Relaxed surfaces of MoRuB4 (Pmmn)

Miller indices refer to the conventional cell with roughly a = 2.9 Å, b = 7.5 Å, c = 5.0 Å. A slab's termination, or an adsorbate's site, needn't be the most stable one. Unless it was free, the lattice is the bulk crystal's, which may come from another functional.

A (001) slab (24 B, 6 Mo and 6 Ru atoms), relaxed in r2SCAN with the first 12 atoms held:
36
Lattice="2.8835 0 0 0 7.5023 0 0 0 28.1328" pbc="T T F"
Mo 2.163 1.876 12.354
B 2.163 4.089 12.391
B 2.163 7.165 12.391
B 0.721 0.338 13.221
B 0.721 3.413 13.221
Mo 0.721 5.627 13.258
Ru 0.721 1.876 14.938
B 0.721 4.104 14.897
B 0.721 7.15 14.897
Ru 2.163 5.627 15.738
B 2.163 0.353 15.779
B 2.163 3.399 15.779
Mo 2.163 1.876 7.409
B 2.163 4.061 7.505
B 2.163 7.192 7.505
B 0.721 0.348 8.079
B 0.721 3.403 8.079
Mo 0.721 5.627 8.205
B 0.721 4.096 9.833
B 0.721 7.157 9.833
Ru 0.721 1.876 9.881
B 2.163 0.349 10.711
B 2.163 3.402 10.711
Ru 2.163 5.627 10.665
Mo 2.163 1.876 17.435
B 2.163 4.092 17.452
B 2.163 7.161 17.452
B 0.721 0.323 18.287
B 0.721 3.428 18.287
Mo 0.721 5.627 18.32
Ru 0.721 1.876 19.978
B 0.721 4.104 20.038
B 0.721 7.149 20.038
B 2.163 0.369 20.623
B 2.163 3.383 20.623
Ru 2.163 5.627 20.652

A (101) slab (40 B, 10 Mo and 10 Ru atoms), relaxed in r2SCAN:
60
Lattice="5.8275 0 0 0 7.5023 0 0 0 25.4599" pbc="T T F"
Mo 1.487 1.876 7.372
Ru 4.346 1.876 7.527
B 1.474 4.112 7.481
B 4.366 4.057 7.53
B 1.474 7.141 7.481
B 4.366 7.197 7.53
B 0.021 0.352 8.042
B 2.9 0.354 8.025
B 0.021 3.4 8.042
B 2.9 3.397 8.025
Mo 5.81 5.627 8.13
Ru 2.943 5.627 8.178
Mo 0.054 1.876 9.814
Ru 2.881 1.876 9.834
B 0.008 4.086 9.79
B 2.929 4.092 9.81
B 0.008 7.168 9.79
B 2.929 7.162 9.81
B 4.394 0.34 10.637
B 1.461 0.351 10.638
B 1.461 3.4 10.638
B 4.394 3.411 10.637
Mo 4.365 5.627 10.603
Ru 1.481 5.627 10.659
Ru 1.477 1.876 12.319
Mo 4.436 1.876 12.331
B 1.512 4.107 12.323
B 4.403 4.088 12.301
B 1.512 7.147 12.323
B 4.403 7.165 12.301
B 0.035 0.356 13.137
B 0.035 3.395 13.137
Ru 0.07 5.627 13.14
Mo 2.939 5.627 13.129
B 2.971 0.337 13.159
B 2.971 3.414 13.159
Ru 0.066 1.876 14.801
B 0.086 4.102 14.822
B 2.981 4.091 14.823
B 0.086 7.151 14.822
B 2.981 7.162 14.823
Mo 3.01 1.876 14.857
B 4.446 0.341 15.65
B 4.446 3.411 15.65
Mo 1.493 5.627 15.646
Ru 4.494 5.627 15.625
B 1.539 0.334 15.67
B 1.539 3.417 15.67
Mo 1.564 1.876 17.329
Ru 4.431 1.876 17.282
B 1.526 4.103 17.418
B 4.475 4.105 17.435
B 4.475 7.149 17.435
B 1.526 7.151 17.418
B 3.009 0.306 17.93
B 3.009 3.446 17.93
Ru 3.028 5.627 17.932
B 0.073 0.361 17.979
B 0.073 3.39 17.979
Mo 0.06 5.627 18.088

A (012) slab (40 B, 10 Mo and 10 Ru atoms), relaxed in r2SCAN:
60
Lattice="2.8835 0 0 0 15.8361 0 0 0 26.0042" pbc="T T F"
B 2.193 10.924 7.736
B 0.751 3.257 7.787
Ru 2.193 4.784 8.098
Mo 0.751 12.585 8.052
B 0.751 6.786 8.174
B 2.193 14.242 8.237
Ru 0.751 1.16 8.419
Mo 2.193 8.73 8.354
B 0.751 10.426 8.438
B 2.193 2.681 8.564
B 0.751 14.768 8.817
B 2.193 6.679 9.19
B 2.193 15.533 9.513
B 0.751 7.665 9.766
B 0.751 11.67 10.024
B 2.193 3.804 10.071
Ru 2.193 13.305 10.386
Mo 0.751 5.518 10.453
Mo 2.193 1.677 10.664
Ru 0.751 9.576 10.825
B 0.751 3.415 11.069
B 2.193 11.258 11.112
B 2.193 15.398 11.365
B 0.751 7.468 11.551
B 0.751 0.46 11.966
B 2.193 8.429 12.155
B 0.751 4.581 12.45
B 2.193 12.47 12.465
Mo 0.751 14.212 12.729
Ru 2.193 6.293 12.795
Ru 0.751 2.472 13.146
Mo 2.193 10.389 13.212
B 2.193 4.183 13.491
B 0.751 12.131 13.475
B 0.751 0.336 13.786
B 2.193 8.304 13.975
B 2.193 1.297 14.39
B 0.751 9.203 14.575
B 0.751 13.342 14.829
B 2.193 5.35 14.871
Ru 2.193 15.024 15.116
Mo 0.751 7.088 15.277
Mo 2.193 3.247 15.488
Ru 0.751 11.296 15.554
B 0.751 4.961 15.869
B 2.193 12.931 15.917
B 2.193 1.1 16.174
B 0.751 9.068 16.428
B 0.751 2.086 16.75
B 2.193 9.833 17.123
B 0.751 6.084 17.376
Ru 2.193 7.604 17.521
B 2.193 14.174 17.503
Mo 0.751 0.035 17.587
B 0.751 10.358 17.704
B 2.193 1.979 17.767
Ru 0.751 3.981 17.843
Mo 2.193 12.016 17.889
B 2.193 5.508 18.153
B 0.751 13.677 18.204

A (111) slab (40 B, 10 Mo and 10 Ru atoms), relaxed in r2SCAN with the first 22 atoms held:
60
Lattice="5.8275 0 0 1.4268 7.9097 0 0 0 26.4471" pbc="T T F"
B 2.888 7.718 11.062
B 5.823 7.7 11.069
B 2.94 3.625 11.476
B 5.832 3.615 11.459
B 1.461 2.697 12.027
B 4.396 2.707 12.043
B 2.94 6.514 12.441
B 5.832 6.532 12.433
Mo 4.365 4.812 12.728
Ru 1.496 4.804 12.752
Ru 1.478 0.724 13.128
Mo 4.437 0.716 13.152
B 1.461 6.924 13.439
B 4.396 6.906 13.446
B 4.405 2.821 13.836
B 1.513 2.831 13.852
B 2.97 1.913 14.42
B 5.861 1.903 14.404
B 1.513 5.72 14.817
B 4.405 5.738 14.81
Mo 2.938 4.019 15.104
Ru 5.896 4.01 15.128
B 4.32 0.096 7.819
B 1.428 0.038 7.869
Mo 1.4 6.366 8.016
B 2.908 4.612 8.195
Ru 4.316 6.461 8.159
Mo 1.477 2.289 8.414
B 2.888 0.653 8.545
Ru 4.328 2.227 8.528
B 5.802 0.604 8.553
B 4.431 4.401 9.008
B 1.457 4.416 9.157
B 5.838 3.508 9.605
B 2.919 3.461 9.67
B 1.431 7.318 10.013
B 4.363 7.316 10.082
Mo 5.801 5.608 10.345
Ru 2.912 5.596 10.427
Mo 5.875 1.514 10.734
Ru 2.885 1.517 10.763
Ru 1.475 7.843 15.527
Mo 4.425 7.825 15.545
B 5.858 6.1 15.798
B 2.958 6.122 15.858
B 2.961 2.028 16.185
B 5.862 2.046 16.288
B 1.496 1.127 16.804
B 4.42 1.107 16.882
B 5.903 4.85 17.314
B 2.967 4.953 17.263
Ru 4.402 3.306 17.353
Mo 1.533 3.218 17.496
Ru 5.84 6.968 17.761
Mo 3.058 7.102 17.925
B 4.451 5.397 18.013
B 1.508 5.511 17.964
B 3.425 0.635 18.581
B 1.877 1.323 18.566
B 3.186 2.321 18.687
